Relaxed structures from a DFT study of these cases:
- bis(ethylbenzene)molybdenum adsorbed on a full inhibitor layer of pyridine (bound by pyridine → C5H4N* + ½ H2; 4.5 per nm²) on bare TiN(100)
- the reaction Mo(PhEt)2 → C16H19Mo* + H* (by C-H scission, on the surface's metal atoms; Mo(PhEt)2 = bis(ethylbenzene)molybdenum) at a full inhibitor layer of pyridine (bound by pyridine → C5H4N* + ½ H2; 4.5 per nm²) on bare TiN(100)
- the reaction [C5H4N]* + Mo(PhEt)2 → [C5H4N]Mo(PhEt)* + PhEt (Mo(PhEt)2 = bis(ethylbenzene)molybdenum) at a full inhibitor layer of pyridine (bound by pyridine → C5H4N* + ½ H2; 4.5 per nm²) on bare TiN(100)
- the reaction Mo(PhEt)2 → Mo(PhEt)* + PhEt* (Mo(PhEt)2 = bis(ethylbenzene)molybdenum) at a full inhibitor layer of pyridine (bound by pyridine → C5H4N* + ½ H2; 4.5 per nm²) on bare TiN(100)
- bis(ethylbenzene)molybdenum adsorbed on a full inhibitor layer of pyridine (bound by pyridine → C5H4N* + ½ H2; 4.5 per nm²), less one molecule per cell, on bare TiN(100)
- the reaction Mo(PhEt)2 → C16H19Mo* + H* (by C-H scission, on the surface's metal atoms; Mo(PhEt)2 = bis(ethylbenzene)molybdenum) at a full inhibitor layer of pyridine (bound by pyridine → C5H4N* + ½ H2; 4.5 per nm²), less one molecule per cell, on bare TiN(100)
- the reaction [C5H4N]* + Mo(PhEt)2 → [C5H4N]Mo(PhEt)* + PhEt (Mo(PhEt)2 = bis(ethylbenzene)molybdenum) at a full inhibitor layer of pyridine (bound by pyridine → C5H4N* + ½ H2; 4.5 per nm²), less one molecule per cell, on bare TiN(100)
- the reaction Mo(PhEt)2 → Mo(PhEt)* + PhEt* (Mo(PhEt)2 = bis(ethylbenzene)molybdenum) at a full inhibitor layer of pyridine (bound by pyridine → C5H4N* + ½ H2; 4.5 per nm²), less one molecule per cell, on bare TiN(100)

They can include metastable forms and reference structures, such as a clean host or a free molecule. Learned potentials proposed many of the starting structures, and made any amorphous part.

A slab (C56H52MoN88Ti80), relaxed in r2SCAN+rVV10 with the first 80 atoms held:
277
Lattice="13.3585 0 0 0 13.3585 0 0 0 30" pbc="T T F"
N 0 0 6
N 6.679 0 6
Ti 4.676 0.668 6
Ti 11.355 0.668 6
N 2.672 1.336 6
N 9.351 1.336 6
Ti 0.668 2.004 6
Ti 7.347 2.004 6
N 5.343 2.672 6
N 12.023 2.672 6
Ti 3.34 3.34 6
Ti 10.019 3.34 6
N 1.336 4.008 6
N 8.015 4.008 6
Ti 6.011 4.676 6
Ti 12.691 4.676 6
N 4.008 5.343 6
N 10.687 5.343 6
Ti 2.004 6.011 6
Ti 8.683 6.011 6
N 0 6.679 6
N 6.679 6.679 6
Ti 4.676 7.347 6
Ti 11.355 7.347 6
N 2.672 8.015 6
N 9.351 8.015 6
Ti 0.668 8.683 6
Ti 7.347 8.683 6
N 5.343 9.351 6
N 12.023 9.351 6
Ti 3.34 10.019 6
Ti 10.019 10.019 6
N 1.336 10.687 6
N 8.015 10.687 6
Ti 6.011 11.355 6
Ti 12.691 11.355 6
N 4.008 12.023 6
N 10.687 12.023 6
Ti 2.004 12.691 6
Ti 8.683 12.691 6
Ti 0 0 8.112
Ti 6.679 0 8.112
N 4.676 0.668 8.112
N 11.355 0.668 8.112
Ti 2.672 1.336 8.112
Ti 9.351 1.336 8.112
N 0.668 2.004 8.112
N 7.347 2.004 8.112
Ti 5.343 2.672 8.112
Ti 12.023 2.672 8.112
N 3.34 3.34 8.112
N 10.019 3.34 8.112
Ti 1.336 4.008 8.112
Ti 8.015 4.008 8.112
N 6.011 4.676 8.112
N 12.691 4.676 8.112
Ti 4.008 5.343 8.112
Ti 10.687 5.343 8.112
N 2.004 6.011 8.112
N 8.683 6.011 8.112
Ti 0 6.679 8.112
Ti 6.679 6.679 8.112
N 4.676 7.347 8.112
N 11.355 7.347 8.112
Ti 2.672 8.015 8.112
Ti 9.351 8.015 8.112
N 0.668 8.683 8.112
N 7.347 8.683 8.112
Ti 5.343 9.351 8.112
Ti 12.023 9.351 8.112
N 3.34 10.019 8.112
N 10.019 10.019 8.112
Ti 1.336 10.687 8.112
Ti 8.015 10.687 8.112
N 6.011 11.355 8.112
N 12.691 11.355 8.112
Ti 4.008 12.023 8.112
Ti 10.687 12.023 8.112
N 2.004 12.691 8.112
N 8.683 12.691 8.112
Ti 4.675 0.656 10.237
Ti 11.372 0.674 10.221
N 9.349 1.337 10.248
Ti 7.328 2.003 10.227
N 5.336 2.666 10.248
N 12.028 2.681 10.244
Ti 10.022 3.353 10.23
N 8.023 4.014 10.241
Ti 6.031 4.666 10.223
Ti 12.713 4.67 10.227
N 4.003 5.328 10.249
Ti 1.977 6.006 10.225
Ti 8.66 6.039 10.225
N 6.674 6.676 10.242
N 13.356 6.683 10.242
Ti 4.683 7.339 10.23
Ti 11.367 7.373 10.247
N 2.676 8.007 10.245
Ti 0.674 8.68 10.23
Ti 7.362 8.683 10.24
Ti 3.317 10.021 10.231
Ti 10.011 10.037 10.242
N 1.332 10.687 10.241
Ti 12.688 11.348 10.236
Ti 6.025 11.372 10.248
N 4.007 12.016 10.247
N 10.683 12.033 10.243
Ti 8.673 12.671 10.236
N 6.681 0.001 10.255
N 2.671 1.322 10.266
Ti 0.667 1.994 10.252
Ti 3.329 3.3 10.254
N 1.34 3.994 10.255
N 10.689 5.359 10.25
N 9.358 8.028 10.254
N 5.341 9.354 10.255
N 12.02 9.357 10.259
N 8.012 10.684 10.263
Ti 1.995 12.698 10.25
N 13.356 13.356 10.259
N 4.686 0.662 12.233
Ti 9.357 1.355 12.233
Ti 4 5.326 12.232
Ti 10.694 5.367 12.235
N 0.673 8.678 12.219
Ti 5.334 9.34 12.243
N 12.676 11.374 12.231
N 11.337 0.729 12.258
N 0.682 1.957 12.317
N 7.39 2.043 12.263
Ti 8.032 4.029 12.346
N 5.982 4.641 12.277
N 12.686 4.727 12.269
N 2.025 5.961 12.271
N 8.716 6.042 12.279
N 7.303 8.65 12.277
N 10.046 10.042 12.326
N 1.966 12.656 12.314
Ti 6.695 0.02 12.43
Ti 5.337 2.666 12.365
Ti 12.007 2.706 12.404
N 3.337 3.324 12.45
N 10.024 3.361 12.414
Ti 1.343 3.972 12.376
Ti 0.016 6.694 12.419
Ti 6.655 6.656 12.409
N 4.671 7.328 12.406
N 11.36 7.354 12.434
Ti 2.686 7.995 12.351
Ti 9.346 8.031 12.37
Ti 12.026 9.369 12.388
N 3.34 10.008 12.41
Ti 1.345 10.673 12.414
Ti 7.997 10.676 12.444
N 6.013 11.346 12.423
Ti 4.014 11.999 12.352
Ti 10.663 12.036 12.405
N 8.679 12.705 12.41
Ti 13.321 13.353 12.395
Ti 2.683 1.289 12.466
C 6.489 0.91 14.449
N 5.755 2.07 14.427
C 12.697 3.191 14.438
N 0.627 3.671 14.445
N 7.771 4.736 14.414
C 0.826 7.065 14.445
N 2.095 7.583 14.399
N 8.928 8.628 14.445
N 12.699 9.783 14.419
C 0.592 10.33 14.433
N 3.787 12.605 14.397
C 11.268 12.572 14.429
C 3.141 0.451 14.513
C 6.99 5.868 14.456
C 8.236 9.817 14.485
N 12.522 13.12 14.47
H 4.789 11.014 15.242
H 8.897 3.316 15.393
H 4.91 3.658 15.441
H 9.747 7.012 15.437
H 3.802 8.218 15.366
H 11.01 9.234 15.447
C 5.511 2.757 15.547
C 8.283 4.202 15.525
H 2.263 4.339 15.507
C 2.805 7.808 15.509
C 4.258 11.938 15.456
C 13.031 0.196 15.624
H 0.672 0.606 15.58
C 1.243 3.967 15.591
C 9.213 7.952 15.563
C 12.01 9.624 15.551
H 9.54 12.084 15.583
C 10.525 12.531 15.611
C 7.067 0.543 15.667
H 11.007 2.749 15.675
C 12.026 3.12 15.66
C 6.621 6.339 15.718
C 0.274 6.843 15.708
C 7.781 10.244 15.738
C 1.144 10.653 15.672
H 2.135 11.08 15.707
H 7.712 13.034 15.695
C 2.952 0.924 15.817
H 12.622 6.452 15.778
H 5.975 7.21 15.784
H 7.173 11.141 15.793
H 2.456 1.878 15.962
C 12.334 0.15 16.821
C 6.839 1.265 16.831
C 6.013 2.379 16.78
C 0.626 3.849 16.828
C 8.016 4.711 16.786
C 2.298 7.563 16.772
C 8.867 8.408 16.824
C 12.517 9.949 16.794
C 4.076 12.381 16.752
C 11.044 13.003 16.811
C 3.387 0.217 16.929
C 12.656 3.448 16.855
C 7.127 5.772 16.884
C 0.996 7.087 16.867
C 8.112 9.57 16.909
C 0.444 10.466 16.854
H 3.368 5.203 17.594
H 4.463 11.809 17.586
H 12.801 0.525 17.724
H 5.794 2.973 17.657
H 1.166 4.117 17.729
H 8.45 4.245 17.662
H 2.894 7.765 17.654
H 9.147 7.837 17.699
H 11.903 9.81 17.676
H 10.455 12.96 17.723
H 7.301 0.963 17.767
H 12.12 3.371 17.797
H 0.552 6.904 17.839
H 0.892 10.738 17.806
H 3.211 0.601 17.929
H 6.851 6.166 17.856
H 7.782 9.944 17.873
H 3.037 2.841 18.35
C 3.772 4.872 18.545
C 3.584 3.535 18.979
H 4.613 6.811 19.037
H 5.238 0.808 19.133
H 13.353 5.243 19.312
C 4.48 5.785 19.36
H 0.173 2.69 19.497
H 1.033 7.39 20.067
C 5.129 0.796 20.219
H 3.017 1.262 20.238
C 4.103 3.092 20.223
C 0.548 5.278 20.244
H 11.37 3.617 20.403
H 4.999 13.119 20.538
H 11.428 1.857 20.55
C 0.023 2.815 20.574
Mo 2.772 4.906 20.603
C 5.001 5.36 20.606
H 6.061 1.169 20.65
C 3.946 1.661 20.657
C 1.132 6.496 20.673
C 11.886 2.787 20.892
C 4.817 4.018 21.028
C 0.674 4.094 21.021
H 0.523 1.972 21.059
H 5.538 6.057 21.239
H 3.841 1.625 21.745
C 1.846 6.546 21.894
H 11.714 2.879 21.966
H 5.21 3.696 21.986
C 1.388 4.161 22.245
H 2.304 7.472 22.22
C 1.975 5.376 22.68
H 1.498 3.265 22.845
H 2.522 5.407 23.615

A slab (C56H52MoN88Ti80), relaxed in r2SCAN+rVV10 with the first 80 atoms held:
277
Lattice="13.3585 0 0 0 13.3585 0 0 0 30" pbc="T T F"
N 0 0 6
N 6.679 0 6
Ti 4.676 0.668 6
Ti 11.355 0.668 6
N 2.672 1.336 6
N 9.351 1.336 6
Ti 0.668 2.004 6
Ti 7.347 2.004 6
N 5.343 2.672 6
N 12.023 2.672 6
Ti 3.34 3.34 6
Ti 10.019 3.34 6
N 1.336 4.008 6
N 8.015 4.008 6
Ti 6.011 4.676 6
Ti 12.691 4.676 6
N 4.008 5.343 6
N 10.687 5.343 6
Ti 2.004 6.011 6
Ti 8.683 6.011 6
N 0 6.679 6
N 6.679 6.679 6
Ti 4.676 7.347 6
Ti 11.355 7.347 6
N 2.672 8.015 6
N 9.351 8.015 6
Ti 0.668 8.683 6
Ti 7.347 8.683 6
N 5.343 9.351 6
N 12.023 9.351 6
Ti 3.34 10.019 6
Ti 10.019 10.019 6
N 1.336 10.687 6
N 8.015 10.687 6
Ti 6.011 11.355 6
Ti 12.691 11.355 6
N 4.008 12.023 6
N 10.687 12.023 6
Ti 2.004 12.691 6
Ti 8.683 12.691 6
Ti 0 0 8.112
Ti 6.679 0 8.112
N 4.676 0.668 8.112
N 11.355 0.668 8.112
Ti 2.672 1.336 8.112
Ti 9.351 1.336 8.112
N 0.668 2.004 8.112
N 7.347 2.004 8.112
Ti 5.343 2.672 8.112
Ti 12.023 2.672 8.112
N 3.34 3.34 8.112
N 10.019 3.34 8.112
Ti 1.336 4.008 8.112
Ti 8.015 4.008 8.112
N 6.011 4.676 8.112
N 12.691 4.676 8.112
Ti 4.008 5.343 8.112
Ti 10.687 5.343 8.112
N 2.004 6.011 8.112
N 8.683 6.011 8.112
Ti 0 6.679 8.112
Ti 6.679 6.679 8.112
N 4.676 7.347 8.112
N 11.355 7.347 8.112
Ti 2.672 8.015 8.112
Ti 9.351 8.015 8.112
N 0.668 8.683 8.112
N 7.347 8.683 8.112
Ti 5.343 9.351 8.112
Ti 12.023 9.351 8.112
N 3.34 10.019 8.112
N 10.019 10.019 8.112
Ti 1.336 10.687 8.112
Ti 8.015 10.687 8.112
N 6.011 11.355 8.112
N 12.691 11.355 8.112
Ti 4.008 12.023 8.112
Ti 10.687 12.023 8.112
N 2.004 12.691 8.112
N 8.683 12.691 8.112
Ti 4.675 0.656 10.237
Ti 11.372 0.674 10.221
N 9.349 1.337 10.248
Ti 7.327 2.003 10.227
N 5.336 2.666 10.248
N 12.028 2.681 10.244
Ti 10.022 3.353 10.23
N 8.023 4.014 10.241
Ti 6.031 4.666 10.223
Ti 12.713 4.67 10.227
N 4.003 5.328 10.249
N 10.689 5.358 10.25
Ti 1.976 6.006 10.225
Ti 8.659 6.039 10.225
N 6.673 6.676 10.242
N 13.356 6.683 10.241
Ti 4.683 7.339 10.23
Ti 11.367 7.373 10.247
N 2.675 8.007 10.245
Ti 0.674 8.68 10.23
Ti 7.362 8.683 10.239
Ti 3.316 10.021 10.231
Ti 10.01 10.037 10.242
N 1.331 10.687 10.241
Ti 12.688 11.348 10.236
Ti 6.025 11.372 10.249
N 4.006 12.016 10.247
N 10.683 12.033 10.243
Ti 8.672 12.671 10.236
N 6.681 0.001 10.255
N 2.671 1.322 10.266
Ti 0.667 1.993 10.252
Ti 3.329 3.3 10.254
N 1.34 3.993 10.255
N 9.358 8.027 10.254
N 5.341 9.354 10.255
N 12.02 9.357 10.259
N 8.012 10.683 10.263
Ti 1.994 12.698 10.25
N 13.356 13.356 10.259
N 4.686 0.662 12.233
Ti 9.356 1.355 12.233
Ti 3.999 5.326 12.232
Ti 10.694 5.367 12.235
N 0.672 8.678 12.219
Ti 5.334 9.34 12.243
N 12.675 11.374 12.231
N 11.336 0.729 12.258
N 0.682 1.957 12.317
N 7.39 2.043 12.263
Ti 8.032 4.03 12.347
N 5.982 4.641 12.277
N 12.686 4.727 12.268
N 2.024 5.96 12.271
N 8.715 6.041 12.279
N 7.303 8.65 12.276
N 10.046 10.042 12.326
N 1.966 12.655 12.315
Ti 6.695 0.019 12.43
Ti 5.338 2.667 12.364
Ti 12.007 2.706 12.404
N 3.337 3.324 12.45
N 10.023 3.361 12.415
Ti 1.343 3.971 12.375
Ti 0.016 6.694 12.418
Ti 6.654 6.656 12.408
N 4.67 7.328 12.407
N 11.36 7.354 12.434
Ti 2.685 7.995 12.351
Ti 9.345 8.03 12.369
Ti 12.025 9.368 12.388
N 3.34 10.007 12.41
Ti 1.344 10.673 12.414
Ti 7.997 10.676 12.445
N 6.013 11.346 12.424
Ti 4.013 11.999 12.352
Ti 10.663 12.037 12.405
N 8.678 12.705 12.411
Ti 13.322 13.353 12.395
Ti 2.683 1.288 12.467
C 6.487 0.909 14.448
N 5.754 2.069 14.427
C 12.697 3.195 14.436
N 0.628 3.671 14.442
N 7.768 4.739 14.417
C 0.823 7.065 14.446
N 2.092 7.586 14.399
N 8.928 8.624 14.443
N 12.696 9.784 14.419
C 0.588 10.333 14.433
N 3.788 12.603 14.398
C 11.267 12.574 14.43
C 3.142 0.449 14.516
C 6.985 5.87 14.455
C 8.239 9.814 14.486
N 12.521 13.123 14.47
H 4.79 11.01 15.24
H 8.888 3.321 15.404
H 4.909 3.658 15.439
H 9.744 7.003 15.429
H 3.795 8.229 15.367
H 11.006 9.236 15.447
C 5.507 2.756 15.546
C 8.272 4.206 15.531
H 2.266 4.335 15.502
C 2.799 7.818 15.509
C 4.259 11.934 15.456
C 13.029 0.202 15.624
H 0.67 0.613 15.58
C 1.245 3.967 15.588
C 9.213 7.944 15.559
C 12.005 9.627 15.55
H 9.538 12.089 15.582
C 10.523 12.536 15.611
C 7.062 0.54 15.668
H 11.005 2.761 15.674
C 12.026 3.128 15.658
C 6.607 6.341 15.715
C 0.27 6.846 15.709
C 7.786 10.238 15.741
C 1.138 10.661 15.672
H 2.128 11.09 15.708
H 7.706 13.031 15.696
C 2.954 0.92 15.822
H 12.618 6.454 15.779
H 5.958 7.21 15.776
H 7.18 11.136 15.8
H 2.458 1.873 15.968
C 12.33 0.16 16.82
C 6.833 1.262 16.831
C 6.007 2.376 16.78
C 0.629 3.85 16.825
C 7.996 4.714 16.791
C 2.29 7.578 16.773
C 8.867 8.395 16.821
C 12.509 9.958 16.793
C 4.077 12.374 16.753
C 11.039 13.013 16.81
C 3.388 0.209 16.932
C 12.657 3.455 16.853
C 7.105 5.773 16.883
C 0.989 7.099 16.868
C 8.115 9.559 16.91
C 0.435 10.478 16.853
H 3.322 5.18 17.599
H 4.462 11.799 17.586
H 12.795 0.539 17.723
H 5.786 2.97 17.656
H 1.17 4.116 17.726
H 8.424 4.247 17.669
H 2.882 7.789 17.654
H 9.146 7.821 17.695
H 11.895 9.822 17.674
H 10.449 12.973 17.721
H 7.292 0.959 17.768
H 12.121 3.381 17.794
H 0.545 6.921 17.842
H 0.88 10.755 17.805
H 3.211 0.591 17.933
H 6.82 6.165 17.854
H 7.786 9.931 17.876
H 3.068 2.817 18.382
C 3.746 4.871 18.548
C 3.599 3.535 18.999
H 4.529 6.841 19.012
H 5.262 0.821 19.135
H 0 5.231 19.305
C 4.43 5.815 19.348
H 0.231 2.662 19.414
H 0.997 7.366 20.145
C 5.213 0.845 20.225
C 4.141 3.121 20.245
C 0.54 5.242 20.246
H 3.095 1.268 20.32
H 11.397 3.564 20.281
H 11.458 1.799 20.357
C 0.046 2.762 20.487
H 6.156 1.259 20.591
Mo 2.76 4.894 20.61
C 4.97 5.422 20.596
H 5.13 13.176 20.585
C 4.03 1.692 20.698
C 1.1 6.455 20.724
C 11.899 2.716 20.753
H 0.534 1.91 20.968
C 0.675 4.034 20.984
C 4.831 4.08 21.035
H 5.48 6.146 21.222
H 3.969 1.667 21.79
H 11.689 2.763 21.823
H 5.228 3.783 22
C 1.803 6.472 21.952
C 1.383 4.068 22.212
H 2.248 7.392 22.311
C 1.951 5.275 22.695
H 1.512 3.149 22.775
H 2.51 5.277 23.623

A slab (C56H52MoN88Ti80), relaxed in r2SCAN+rVV10 with the first 80 atoms held:
277
Lattice="13.3585 0 0 0 13.3585 0 0 0 30" pbc="T T F"
N 0 0 6
N 6.679 0 6
Ti 4.676 0.668 6
Ti 11.355 0.668 6
N 2.672 1.336 6
N 9.351 1.336 6
Ti 0.668 2.004 6
Ti 7.347 2.004 6
N 5.343 2.672 6
N 12.023 2.672 6
Ti 3.34 3.34 6
Ti 10.019 3.34 6
N 1.336 4.008 6
N 8.015 4.008 6
Ti 6.011 4.676 6
Ti 12.691 4.676 6
N 4.008 5.343 6
N 10.687 5.343 6
Ti 2.004 6.011 6
Ti 8.683 6.011 6
N 0 6.679 6
N 6.679 6.679 6
Ti 4.676 7.347 6
Ti 11.355 7.347 6
N 2.672 8.015 6
N 9.351 8.015 6
Ti 0.668 8.683 6
Ti 7.347 8.683 6
N 5.343 9.351 6
N 12.023 9.351 6
Ti 3.34 10.019 6
Ti 10.019 10.019 6
N 1.336 10.687 6
N 8.015 10.687 6
Ti 6.011 11.355 6
Ti 12.691 11.355 6
N 4.008 12.023 6
N 10.687 12.023 6
Ti 2.004 12.691 6
Ti 8.683 12.691 6
Ti 0 0 8.112
Ti 6.679 0 8.112
N 4.676 0.668 8.112
N 11.355 0.668 8.112
Ti 2.672 1.336 8.112
Ti 9.351 1.336 8.112
N 0.668 2.004 8.112
N 7.347 2.004 8.112
Ti 5.343 2.672 8.112
Ti 12.023 2.672 8.112
N 3.34 3.34 8.112
N 10.019 3.34 8.112
Ti 1.336 4.008 8.112
Ti 8.015 4.008 8.112
N 6.011 4.676 8.112
N 12.691 4.676 8.112
Ti 4.008 5.343 8.112
Ti 10.687 5.343 8.112
N 2.004 6.011 8.112
N 8.683 6.011 8.112
Ti 0 6.679 8.112
Ti 6.679 6.679 8.112
N 4.676 7.347 8.112
N 11.355 7.347 8.112
Ti 2.672 8.015 8.112
Ti 9.351 8.015 8.112
N 0.668 8.683 8.112
N 7.347 8.683 8.112
Ti 5.343 9.351 8.112
Ti 12.023 9.351 8.112
N 3.34 10.019 8.112
N 10.019 10.019 8.112
Ti 1.336 10.687 8.112
Ti 8.015 10.687 8.112
N 6.011 11.355 8.112
N 12.691 11.355 8.112
Ti 4.008 12.023 8.112
Ti 10.687 12.023 8.112
N 2.004 12.691 8.112
N 8.683 12.691 8.112
N 6.68 0.004 10.244
Ti 11.358 0.649 10.208
Ti 4.665 0.656 10.237
N 9.351 1.349 10.246
Ti 7.333 2.001 10.226
N 5.34 2.662 10.249
N 12.024 2.682 10.247
Ti 3.335 3.301 10.248
Ti 10.013 3.403 10.242
N 1.337 4 10.25
Ti 6.044 4.667 10.217
N 4.007 5.33 10.226
Ti 1.974 6.006 10.225
N 6.686 6.675 10.229
Ti 4.675 7.345 10.217
N 2.671 8.012 10.236
Ti 0.662 8.672 10.234
Ti 7.368 8.677 10.226
N 5.34 9.357 10.244
Ti 3.31 10.027 10.226
Ti 10.02 10.034 10.244
N 1.327 10.684 10.245
N 8.014 10.681 10.242
Ti 6.026 11.375 10.232
Ti 12.694 11.357 10.233
N 4.003 12.018 10.239
N 10.683 12.025 10.239
Ti 1.987 12.698 10.247
Ti 8.673 12.67 10.226
N 13.355 0.006 10.256
N 2.67 1.321 10.27
Ti 0.69 1.999 10.255
N 8.023 4.018 10.255
Ti 12.695 4.704 10.254
N 10.697 5.355 10.264
Ti 8.704 6.026 10.263
N 13.355 6.683 10.266
Ti 11.351 7.327 10.271
N 9.361 8.025 10.278
N 12.016 9.345 10.26
N 4.687 0.654 12.238
N 11.33 0.723 12.241
Ti 9.35 1.354 12.224
Ti 12.019 2.687 12.228
N 5.976 4.64 12.246
Ti 4.019 5.33 12.199
N 0.671 8.684 12.227
Ti 5.338 9.348 12.226
N 12.671 11.373 12.233
N 7.389 2.044 12.263
N 2.038 5.98 12.26
N 8.711 6.037 12.312
Ti 2.695 8.018 12.334
N 7.302 8.655 12.263
N 10.039 10.038 12.338
Ti 4.012 11.991 12.338
N 1.958 12.658 12.301
Ti 6.703 0.006 12.407
Ti 13.32 0.01 12.384
N 0.66 1.992 12.423
Ti 5.342 2.644 12.371
N 3.366 3.316 12.381
N 10.025 3.343 12.419
Ti 1.375 3.984 12.354
Ti 8.006 4.045 12.377
N 12.701 4.679 12.395
Ti 6.639 6.691 12.364
N 4.671 7.341 12.384
N 11.367 7.366 12.425
Ti 9.326 8.04 12.403
Ti 12.019 9.356 12.378
N 3.336 10.013 12.399
Ti 1.315 10.683 12.428
Ti 7.997 10.697 12.396
N 6.008 11.35 12.396
Ti 10.673 12.033 12.4
N 8.681 12.706 12.394
Ti 2.677 1.279 12.468
Ti 0.044 6.694 12.458
Ti 10.728 5.338 12.579
C 6.548 0.828 14.434
N 5.767 1.958 14.439
N 7.497 4.759 14.441
C 6.804 5.943 14.379
N 2.135 7.709 14.391
N 12.65 9.726 14.407
C 8.081 9.934 14.429
N 3.736 12.527 14.382
C 11.285 12.574 14.43
C 3.126 0.39 14.513
H 3.368 5.32 14.454
C 0.901 7.125 14.505
N 8.77 8.756 14.54
C 0.492 10.377 14.456
N 12.5 13.203 14.45
N 1.675 4.11 14.555
C 10.686 5.441 14.784
H 13.343 3.006 14.926
H 9.608 5.559 14.89
H 11.129 6.426 14.971
C 2.733 4.728 15.105
H 3.811 8.549 15.248
H 4.627 10.864 15.209
C 0.829 3.497 15.389
H 11 8.967 15.364
C 4.148 11.812 15.435
H 0.596 0.825 15.521
H 4.828 3.434 15.504
H 11.052 3.4 15.475
H 5.754 7.429 15.504
C 2.858 8.071 15.458
C 11.934 9.489 15.509
H 6.82 11.322 15.452
C 7.127 0.445 15.647
C 12.965 0.393 15.578
C 5.443 2.55 15.586
H 8.317 3.27 15.61
C 7.75 4.197 15.622
C 6.302 6.493 15.556
C 7.431 10.436 15.561
H 9.623 11.958 15.627
C 10.557 12.509 15.623
H 7.848 12.999 15.646
C 8.872 8.163 15.736
C 0.926 10.813 15.71
C 2.952 0.84 15.825
C 11.2 4.435 15.817
C 0.428 6.93 15.81
H 9.399 7.22 15.76
H 1.854 11.358 15.782
H 12.277 4.568 15.906
H 2.521 1.815 15.983
H 12.804 6.502 15.958
C 3.034 4.67 16.45
C 3.97 12.233 16.739
C 12.245 0.401 16.761
C 6.779 1.052 16.849
C 5.872 2.097 16.823
C 1.017 3.441 16.76
C 7.299 4.736 16.818
H 3.931 5.155 16.811
C 6.546 5.895 16.787
C 2.422 7.872 16.752
C 7.568 9.841 16.808
C 12.339 9.901 16.764
C 11.011 13.12 16.782
C 3.347 0.101 16.932
C 1.171 7.289 16.923
C 8.334 8.688 16.901
C 0.182 10.59 16.859
C 10.595 4.519 17.217
C 2.177 3.984 17.296
H 10.405 2.378 17.424
H 0.264 2.962 17.372
H 10.7 6.677 17.405
H 12.654 0.878 17.644
H 3.035 8.182 17.59
H 11.712 9.701 17.625
H 4.31 11.619 17.563
H 5.545 2.604 17.723
H 7.526 4.232 17.741
H 6.177 6.338 17.709
H 7.083 10.263 17.684
H 10.422 13.086 17.695
H 7.206 0.707 17.787
H 8.467 8.156 17.833
H 0.537 10.957 17.818
H 3.194 0.493 17.934
C 10.189 3.336 17.885
C 10.345 5.758 17.859
H 0.769 7.12 17.918
H 2.42 3.877 18.345
C 9.545 5.823 19.033
H 0.954 2.228 19.117
C 9.412 3.38 19.074
H 0.992 4.793 19.242
H 9.064 2.462 19.533
H 9.316 6.782 19.485
Mo 11.283 4.541 19.582
C 9.048 4.634 19.624
C 0.185 4.713 19.955
H 13.232 6.865 20.023
C 0.546 2.184 20.128
H 13.216 1.334 20.152
C 12.916 5.901 20.407
C 13.146 3.441 20.451
H 8.439 4.684 20.52
H 2.235 1.036 20.885
C 1.689 1.952 21.119
H 2.395 2.785 21.098
C 11.863 5.83 21.342
C 12.072 3.382 21.373
H 11.739 2.417 21.74
H 11.357 6.733 21.663
C 11.421 4.566 21.809
H 1.308 1.871 22.139
H 10.588 4.505 22.5
